Relaxed point defects in Ga2GeTe (I-42d)

Each is one defect in a periodic cell, named by the atoms that it adds and removes. Nearby atoms may have rearranged, and its site needn't be the most stable one. Unless it was free, the lattice is the bulk crystal's, which may come from another functional.

Ge in place of one Te atom (Ga64Ge33Te31, charge -2), relaxed in r2SCAN+rVV10:
128
Lattice="11.8693 11.8693 0 -11.8693 11.8693 0 0 11.8693 11.8775" pbc="T T T"
Ge -5.933 5.944 0
Ge -0.007 5.937 0.003
Ge 5.936 5.934 -0.001
Ge -5.932 11.865 -0.001
Ge 5.933 11.878 0
Te 2.971 14.834 0
Ge 0.005 17.811 0.001
Ge -0.003 23.745 0.024
Ga -1.205 4.44 1.5
Ga -4.709 7.429 1.49
Ga 1.229 7.413 1.49
Ga -7.174 10.41 1.5
Ga -1.214 10.394 1.473
Ga 4.718 10.383 1.485
Ga 1.216 13.349 1.476
Ga 7.174 13.341 1.499
Ga -10.657 13.369 1.525
Ga -4.716 13.356 1.485
Ga -7.158 16.318 1.483
Ga -1.225 16.323 1.48
Ga 4.713 16.323 1.485
Ga -4.711 19.286 1.487
Ga 1.205 19.305 1.502
Ga -1.212 22.244 1.518
Te -2.968 5.936 2.97
Ge -5.938 8.913 2.971
Ge 0.001 8.908 2.967
Te -2.967 11.867 2.972
Te 2.964 11.868 2.971
Ge -5.938 14.834 2.976
Ge 0.007 14.842 2.967
Ge 5.942 14.842 2.968
Te -8.911 17.787 2.983
Te -2.966 17.802 2.977
Te 2.968 17.804 2.971
Ge -5.929 20.774 2.977
Ge 0.054 20.805 3.019
Te -2.958 23.745 2.984
Te 2.944 23.724 2.991
Ge -0.058 26.682 3.022
Ga -1.483 13.621 4.45
Ga -1.478 7.676 4.457
Ga -4.455 10.13 4.46
Ga 1.485 10.123 4.452
Ga -7.45 13.628 4.453
Ga 4.459 13.614 4.458
Ga -10.382 16.009 4.464
Ga 7.437 16.043 4.463
Ga -4.456 16.059 4.456
Ga 1.48 16.071 4.459
Ga -7.418 19.545 4.454
Ga -1.496 19.596 4.452
Ga 4.43 19.577 4.467
Ga -4.425 21.983 4.454
Ga 1.317 22.166 4.622
Ga -1.321 25.307 4.619
Ge -2.967 8.905 5.937
Ge 2.967 8.907 5.941
Te -5.931 11.867 5.939
Te 0.001 11.866 5.935
Ge -2.967 14.84 5.941
Ge 2.965 14.842 5.936
Te -11.863 17.799 5.935
Te -5.932 17.802 5.943
Te 0.003 17.813 5.935
Te 5.938 17.803 5.928
Ge 2.915 20.813 5.898
Te -5.925 23.74 5.936
Ge 0.007 23.748 5.937
Ge -2.915 26.681 5.885
Ge -2.937 20.829 5.983
Ge 2.933 26.657 5.992
Ga -1.563 22.417 7.25
Ga 1.579 25.049 7.261
Ga -1.745 10.387 7.425
Ga -4.195 13.351 7.419
Ga 1.747 13.355 7.422
Ga -7.698 16.306 7.413
Ga -1.735 16.33 7.415
Ga 4.198 16.324 7.422
Ga -10.13 19.285 7.416
Ga -4.169 19.311 7.411
Ga 1.761 19.319 7.426
Ga 7.681 19.281 7.418
Ga 4.158 22.249 7.421
Ga -7.67 22.263 7.418
Ga -4.139 25.234 7.415
Ga -1.748 28.161 7.42
Ge -2.928 23.687 8.849
Te 0 8.905 8.907
Ge -2.963 11.876 8.909
Ge 2.969 11.872 8.908
Te -5.933 14.84 8.908
Te -0.001 14.834 8.907
Ge -8.901 17.806 8.906
Ge -2.955 17.818 8.903
Ge 2.97 17.81 8.899
Te -5.937 20.772 8.908
Te -0.008 20.788 8.893
Te 5.936 20.77 8.901
Ge 2.953 23.793 8.861
Te -5.929 26.694 8.897
Te 0.017 26.689 8.884
Ge -2.959 29.666 8.896
Ga -1.487 24.948 10.349
Ga -1.477 13.087 10.402
Ga -4.444 16.591 10.386
Ga 1.487 16.59 10.393
Ga -7.42 19.031 10.389
Ga -1.461 19.045 10.378
Ga 4.455 19.023 10.391
Ga -10.391 22.53 10.404
Ga -4.433 22.543 10.371
Ga 1.503 22.529 10.358
Ga 7.419 22.514 10.395
Ga 4.443 24.948 10.379
Ga -7.412 24.962 10.393
Ga -4.449 28.448 10.389
Ga 1.467 28.44 10.376
Ga -1.483 30.887 10.387
Te -2.964 14.838 11.874
Te -8.902 20.77 11.875
Te -2.962 20.773 11.874
Te 2.971 20.77 11.876
Ge 0.001 23.742 11.854
Te -8.906 26.697 11.875
Te -2.956 26.69 11.869
Te -2.955 32.633 11.876
